Relaxed surfaces of ErLuNi2I (P63mc)

Miller indices refer to the conventional cell with roughly a = 4.0 Å, c = 16.4 Å. A slab's termination, or an adsorbate's site, needn't be the most stable one. Unless it was free, the lattice is the bulk crystal's, which may come from another functional.

A (0001) slab (2 Er, 2 I, 2 Lu and 4 Ni atoms, net moment 0.4 μB), relaxed in r2SCAN with the first 4 atoms held:
10
Lattice="3.9597 0 0 -1.9799 3.4292 0 0 0 29.2685" pbc="T T F"
I 1.98 1.143 13.406
Lu 0 0 15.862
Ni 0 2.286 17.455
Ni 1.98 1.143 17.554
Lu 0 0 7.754
Ni 1.98 1.143 9.281
Ni 0 2.286 9.313
Er 0 0 11.02
Er 0 0 19.318
I 0 2.286 21.438

A (11-20) slab (12 Er, 12 I, 12 Lu and 24 Ni atoms, net moment 1.9 μB), relaxed in r2SCAN:
60
Lattice="6.8584 0 0 0 16.445 0 0 0 25.1793" pbc="T T F"
I 5.422 4.062 7.235
I 1.437 12.285 7.235
Ni 1.075 0.044 7.64
Ni 1.235 8.11 7.63
Ni 5.784 8.266 7.64
Ni 5.624 16.332 7.63
Er 3.425 1.604 7.813
Er 3.433 9.826 7.813
Lu 3.564 6.574 7.923
Lu 3.294 14.797 7.923
Er 6.772 1.686 9.497
I 2.152 4.106 9.477
Er 0.086 9.909 9.497
I 4.707 12.328 9.477
Ni 4.549 0.058 9.636
Lu 0.061 6.616 9.597
Ni 4.688 8.196 9.637
Ni 2.31 8.28 9.636
Lu 6.798 14.838 9.597
Ni 2.171 16.418 9.637
I 5.626 4.136 11.543
I 1.232 12.358 11.543
Ni 1.054 0.093 11.611
Er 3.374 1.715 11.605
Lu 3.499 6.627 11.629
Ni 1.188 8.21 11.611
Ni 5.804 8.316 11.611
Er 3.484 9.937 11.605
Lu 3.359 14.85 11.629
Ni 5.671 16.433 11.611
Lu 0.07 6.627 13.55
Lu 6.788 14.85 13.55
Ni 4.483 0.093 13.568
Er 6.803 1.715 13.574
I 2.197 4.136 13.637
Ni 4.617 8.21 13.568
Ni 2.375 8.316 13.568
Er 0.055 9.937 13.574
I 4.662 12.358 13.637
Ni 2.242 16.433 13.568
Ni 1.12 0.058 15.544
Ni 1.258 8.196 15.542
Ni 5.739 8.28 15.544
Ni 5.6 16.418 15.542
Lu 3.49 6.616 15.582
Lu 3.368 14.838 15.582
Er 3.343 1.686 15.683
I 5.581 4.106 15.702
Er 3.515 9.909 15.683
I 1.277 12.328 15.702
Lu 0.135 6.574 17.256
Lu 6.723 14.797 17.256
Er 6.855 1.604 17.367
Er 0.004 9.826 17.367
Ni 4.504 0.044 17.539
Ni 4.664 8.11 17.55
Ni 2.355 8.266 17.539
Ni 2.195 16.332 17.55
I 1.993 4.062 17.944
I 4.866 12.285 17.944

A (10-13) slab (8 Er, 8 I, 8 Lu and 16 Ni atoms, net moment 0.8 μB), relaxed in r2SCAN with the first 18 atoms held:
40
Lattice="3.9597 0 0 1.9799 19.3977 0 0 0 25.8871" pbc="T T F"
Lu 1.98 14.366 10.619
Er 3.96 8.407 10.936
Ni 1.98 6.405 11.032
I 1.98 11.071 11.254
I 3.96 1.069 11.739
Ni 3.96 5.714 11.948
Lu 1.98 3.758 12.073
Ni 3.96 15.11 12.433
Er 1.98 17.197 12.39
Lu 3.96 12.548 13.526
Ni 1.98 14.588 13.454
Er 1.98 6.589 13.843
Ni 3.96 4.586 13.939
I 3.96 9.253 14.162
I 3.96 18.648 14.646
Ni 1.98 3.896 14.855
Lu 3.96 1.939 14.98
Er 3.96 15.378 15.297
Ni 1.98 18.14 7.662
Lu 3.96 16.171 7.871
I 3.96 12.848 8.075
Er 1.98 10.095 8.241
Ni 3.96 8.382 8.304
I 1.98 3.014 8.708
Ni 1.98 7.551 9.089
Lu 3.96 5.487 9.274
Er 3.96 19.03 9.432
Ni 1.98 16.957 9.536
Ni 3.96 16.417 10.577
Ni 1.98 13.293 15.323
Lu 1.98 10.719 16.42
Ni 3.96 12.733 16.36
Er 3.96 4.835 16.649
Ni 1.98 2.754 16.806
I 1.98 7.329 17.187
Lu 1.98 0.234 17.636
Ni 3.96 1.926 17.601
I 1.979 16.835 17.801
Er 1.98 13.519 18.059
Ni 3.96 11.531 18.222

A (11-23) slab (12 Er, 12 I, 12 Lu and 24 Ni atoms, net moment 2.2 μB), relaxed in r2SCAN with the first 23 atoms held:
60
Lattice="6.8584 0 0 3.4292 17.4847 0 0 0 26.6558" pbc="T T F"
Lu 6.858 12.575 11.364
I 2.286 1.186 11.461
Er 3.429 7.309 11.567
Ni 9.145 14.073 11.905
Ni 4.572 14.166 11.939
Lu 6.858 3.497 12.295
I 8.001 9.592 12.392
Er 6.858 15.715 12.498
Ni 4.572 4.994 12.836
Ni 2.286 5.088 12.87
Lu 3.429 11.903 13.226
I 5.715 0.514 13.323
Er 6.858 6.637 13.429
Ni 5.715 13.401 13.767
Ni 8.001 13.494 13.801
Lu 3.429 2.824 14.157
I 4.572 8.92 14.254
Er 3.429 15.043 14.36
Ni 1.143 4.322 14.698
Ni 5.715 4.415 14.732
Lu 6.858 11.23 15.088
I 5.715 17.326 15.185
Er 3.429 5.964 15.292
Lu 6.884 13.775 7.893
Ni 9.113 15.307 8.135
Ni 4.574 15.352 8.168
I 8 10.898 8.365
Lu 6.832 4.86 8.827
Er 6.868 16.851 8.895
Ni 4.607 6.379 9.126
I 5.576 1.875 9.156
Ni 2.284 6.386 9.155
Lu 3.374 13.209 9.51
Er 6.878 7.962 9.812
Ni 5.654 14.712 10.031
Ni 8.026 14.835 10.089
Lu 3.472 4.227 10.439
I 4.592 10.282 10.426
Er 3.427 16.356 10.527
Ni 1.183 5.7 10.989
Ni 5.692 5.812 11.043
Ni 9.132 12.723 15.616
Ni 4.641 12.826 15.676
Lu 6.816 2.108 16.077
I 8.014 8.22 16.236
Er 6.902 14.345 16.342
Ni 4.567 3.566 16.519
Ni 2.201 3.681 16.604
Lu 3.44 10.621 16.768
Er 6.778 5.232 17.149
I 9.152 16.648 17.127
Ni 5.786 12.009 17.462
Ni 8.093 12.141 17.528
Lu 3.326 1.447 17.75
Er 3.554 13.751 17.863
I 4.555 7.458 18.243
Ni 1.059 3.031 18.429
Ni 5.601 3.02 18.466
Er 3.429 4.558 18.76
I 5.753 15.887 18.974

A (0001) slab (2 Er, 2 I, 2 Lu and 4 Ni atoms, net moment 0.5 μB), relaxed in r2SCAN with the first 4 atoms held:
10
Lattice="3.9597 0 0 -1.9799 3.4292 0 0 0 29.2975" pbc="T T F"
Ni 1.98 1.143 11.689
Ni 0 2.286 11.788
Er 0 0 13.435
I 1.98 1.143 15.862
I 0 2.286 7.872
Lu 0 0 9.969
Lu 0 0 18.261
Ni 0 2.286 19.92
Ni 1.98 1.143 19.962
Er 0 0 21.524

A (11-22) slab (12 Er, 12 I, 12 Lu and 24 Ni atoms, net moment 2.4 μB), relaxed in r2SCAN with the first 22 atoms held:
60
Lattice="6.8584 0 0 0 16.915 0 0 0 26.829" pbc="T T F"
I 2.286 3.08 11.49
I 1.143 11.538 11.49
Lu 0 5.468 12.065
Lu 3.429 13.926 12.065
Ni 4.572 7.017 12.437
Ni 5.715 15.474 12.437
Ni 2.286 7.113 12.461
Ni 1.143 15.571 12.461
Er 3.429 0.257 12.846
Er 0 8.714 12.846
I 5.715 2.617 13.415
I 4.572 11.074 13.415
Lu 3.429 5.005 13.99
Lu 0 13.462 13.99
Ni 1.143 6.553 14.362
Ni 5.715 6.65 14.386
Ni 2.286 15.011 14.362
Ni 4.572 15.107 14.386
Er 3.429 8.251 14.771
Er 0 16.708 14.771
I 2.286 2.153 15.339
I 1.143 10.611 15.339
I 2.344 4.089 7.553
Lu 0.15 6.245 8.464
Lu 3.437 14.911 8.481
Ni 4.687 7.865 8.551
Ni 2.376 8.029 8.605
Ni 1.109 16.446 8.617
Ni 5.639 16.468 8.589
Er 3.33 1.209 9.055
I 4.732 11.992 9.13
Er 0.023 9.447 9.165
I 5.717 3.506 9.476
Lu 3.494 5.884 10.038
Lu 6.798 14.456 10.15
Ni 1.243 7.429 10.492
Ni 5.72 7.534 10.539
Ni 2.228 15.991 10.521
Ni 4.579 16.103 10.57
Er 6.83 0.761 10.832
Er 3.473 9.127 10.841
Lu 6.824 4.6 15.962
Lu 3.454 12.952 15.97
Ni 4.571 6.147 16.284
Ni 2.192 6.259 16.335
Ni 5.703 14.471 16.265
Ni 1.206 14.587 16.323
Er 3.487 16.15 16.705
Er 6.8 7.823 16.834
I 4.549 10.18 17.35
Lu 3.414 4.237 17.61
I 5.563 1.662 17.688
Lu 0.093 12.477 17.716
Ni 1.08 5.627 18.225
Ni 2.34 14.113 18.215
Ni 5.627 5.787 18.255
Ni 4.665 14.104 18.253
Er 3.282 7.412 18.423
Er 6.85 15.657 18.393
I 1.083 9.652 19.283

A (11-22) slab (12 Er, 12 I, 12 Lu and 24 Ni atoms, net moment 2.3 μB), relaxed in r2SCAN with the first 24 atoms held:
60
Lattice="6.8584 0 0 0 16.915 0 0 0 26.254" pbc="T T F"
I 2.286 3.08 10.915
I 1.143 11.538 10.915
Lu 0 5.468 11.49
Lu 3.429 13.926 11.49
Ni 4.572 7.017 11.862
Ni 2.286 7.113 11.886
Ni 5.715 15.474 11.862
Ni 1.143 15.571 11.886
Er 3.429 0.257 12.271
Er 0 8.714 12.271
I 5.715 2.617 12.839
I 4.572 11.074 12.839
Lu 3.429 5.005 13.415
Lu 0 13.462 13.415
Ni 1.143 6.553 13.787
Ni 5.715 6.65 13.811
Ni 2.286 15.011 13.787
Ni 4.572 15.107 13.811
Er 3.429 8.251 14.196
Er 0 16.708 14.196
I 2.286 2.153 14.764
I 1.143 10.611 14.764
Lu 0 4.541 15.339
Lu 3.429 12.999 15.339
Lu 6.854 6.358 7.878
Lu 3.433 14.816 7.878
Ni 2.284 7.932 8.015
Ni 4.609 7.892 7.981
Ni 5.678 16.349 7.981
Ni 1.145 16.39 8.015
Er 3.43 1.03 8.581
I 5.586 3.481 8.561
Er 0 9.487 8.581
I 4.701 11.938 8.561
Lu 3.479 5.951 9.566
Lu 6.809 14.409 9.566
Ni 1.198 7.463 9.935
Ni 2.232 15.92 9.935
Ni 5.689 7.584 9.974
Ni 4.599 16.042 9.974
Er 6.853 0.702 10.259
Er 3.434 9.16 10.259
Ni 4.569 6.058 15.693
Ni 5.719 14.515 15.693
Ni 2.206 6.187 15.757
Ni 1.223 14.644 15.757
Er 6.797 7.77 16.241
Er 3.491 16.227 16.241
I 5.728 1.687 16.767
I 4.559 10.145 16.767
Lu 3.347 4.08 17.11
Lu 0.082 12.538 17.11
Ni 1.03 5.583 17.612
Ni 2.399 14.04 17.612
Ni 5.579 5.686 17.661
Ni 4.708 14.143 17.661
Er 3.296 7.346 17.813
Er 0.133 15.803 17.813
I 2.329 1.109 18.679
I 1.1 9.567 18.679

A (11-21) slab (12 Er, 12 I, 12 Lu and 24 Ni atoms, net moment 2.3 μB), relaxed in r2SCAN with the first 22 atoms held:
60
Lattice="6.8584 0 0 3.4292 16.5637 0 0 0 26.7803" pbc="T T F"
I 2.286 3.619 11.278
Lu 6.858 6.058 11.571
Ni 4.572 7.639 11.762
Ni 2.286 7.737 11.774
Er 6.858 9.372 11.97
I 4.572 11.782 12.261
Lu 6.858 14.221 12.554
Ni 9.145 15.802 12.744
Ni 4.572 15.901 12.756
Er 3.429 0.972 12.953
I 5.715 3.382 13.243
Lu 3.429 5.821 13.537
Ni 8.001 7.402 13.727
Ni 5.715 7.501 13.739
Er 3.429 9.136 13.936
I 8.001 11.546 14.226
Lu 3.429 13.985 14.52
Ni 5.715 15.566 14.71
Ni 8.001 15.664 14.722
Er 6.858 0.736 14.919
I 2.286 3.146 15.209
Lu 6.858 5.584 15.503
Ni 4.58 8.043 7.8
Ni 2.256 8.098 7.829
Lu 6.835 6.522 7.893
I 4.792 12.248 7.965
Er 6.796 9.724 8.18
Ni 9.069 16.206 8.786
Ni 4.52 16.366 8.82
I 5.576 3.745 8.887
Lu 6.751 14.64 8.869
Er 3.42 1.3 9.211
Lu 3.461 6.315 9.614
Ni 8.045 7.874 9.798
Ni 5.679 7.989 9.819
Er 3.442 9.589 9.873
I 8.077 11.996 10.154
Lu 3.401 14.462 10.538
Ni 5.643 16.016 10.775
Ni 8.021 16.12 10.796
Er 6.834 1.174 10.917
Ni 4.594 7.121 15.686
Ni 2.233 7.238 15.718
Er 6.848 8.843 15.986
I 4.675 11.282 16.339
Lu 6.898 13.795 16.551
Ni 9.139 15.378 16.666
Ni 4.657 15.473 16.699
Er 3.475 0.544 17.007
I 5.736 2.952 17.248
Lu 3.364 5.301 17.323
Ni 7.933 6.889 17.648
Ni 5.623 6.981 17.682
Er 3.347 8.586 17.666
Lu 3.39 13.608 18.213
I 8.277 11.056 18.519
Er 0.134 0.317 18.632
Ni 5.755 15.09 18.654
Ni 8.064 15.26 18.666
I 2.337 2.627 19.224

A (10-12) slab (8 Er, 8 I, 8 Lu and 16 Ni atoms, net moment 0.8 μB), relaxed in r2SCAN with the first 15 atoms held:
40
Lattice="3.9597 0 0 0 17.8178 0 0 0 27.9781" pbc="T T F"
I 1.98 9.193 12.411
Er 0 6.513 12.532
Er 1.98 15.422 12.532
Ni 0 13.37 12.915
Ni 1.98 4.553 12.953
Ni 0 4.021 13.97
Ni 1.98 13.022 14.008
Lu 1.98 2.111 14.412
Lu 0 11.02 14.412
I 0 17.222 14.521
I 0 7.873 15.576
Er 1.98 5.193 15.697
Er 0 14.102 15.697
Ni 0 3.233 16.118
Ni 1.98 12.05 16.08
Ni 0 6.485 7.671
I 0 2.056 8.069
Lu 1.98 4.593 8.259
Lu 0 13.584 8.361
I 0 10.414 8.953
Er 1.98 7.736 9.284
Ni 1.98 14.853 9.452
Er 0 16.668 9.528
Ni 0 5.862 9.802
Ni 1.98 5.344 10.831
Ni 0 14.363 10.822
Lu 1.98 12.406 11.195
Lu 0 3.41 11.26
I 1.98 0.764 11.386
Ni 1.98 2.645 17.119
Ni 0 11.688 17.117
Lu 0 0.815 17.582
Lu 1.98 9.633 17.664
I 1.98 15.893 17.954
Er 0 3.909 18.723
Er 1.98 12.711 18.802
I 1.98 6.449 18.858
Ni 1.98 1.975 19.234
Ni 0 10.804 19.196
Ni 1.98 10.462 20.155

A (10-12) slab (8 Er, 8 I, 8 Lu and 16 Ni atoms, net moment 1.6 μB), relaxed in r2SCAN with the first 16 atoms held:
40
Lattice="3.9597 0 0 0 17.8178 0 0 0 26.9231" pbc="T T F"
Lu 0 3.431 11.247
Lu 1.98 12.34 11.247
I 1.98 0.724 11.357
I 1.98 9.193 12.411
Er 0 6.513 12.532
Er 1.98 15.422 12.532
Ni 0 13.37 12.915
Ni 1.98 4.553 12.953
Ni 0 4.021 13.97
Ni 1.98 13.022 14.008
Lu 1.98 2.111 14.412
Lu 0 11.02 14.412
I 0 17.222 14.521
I 0 7.873 15.576
Er 1.98 5.193 15.697
Er 0 14.102 15.697
Ni 0 6.547 7.682
Ni 1.98 15.599 7.719
I 0 2.109 8.06
Lu 0 13.692 8.237
Lu 1.98 4.645 8.259
I 0 10.501 8.976
Er 1.98 7.779 9.3
Er 0 16.76 9.325
Ni 0 5.9 9.804
Ni 1.98 14.724 9.757
Ni 1.98 5.36 10.83
Ni 0 14.36 10.872
Ni 0 3.23 16.107
Ni 1.98 12.044 16.062
Ni 1.98 2.659 17.119
Ni 0 11.661 17.176
Lu 0 0.827 17.586
Lu 1.98 9.676 17.558
I 1.98 15.881 17.94
Er 0 3.924 18.714
Er 1.98 12.701 18.73
I 1.98 6.481 18.86
Ni 1.98 1.987 19.232
Ni 0 10.765 19.204
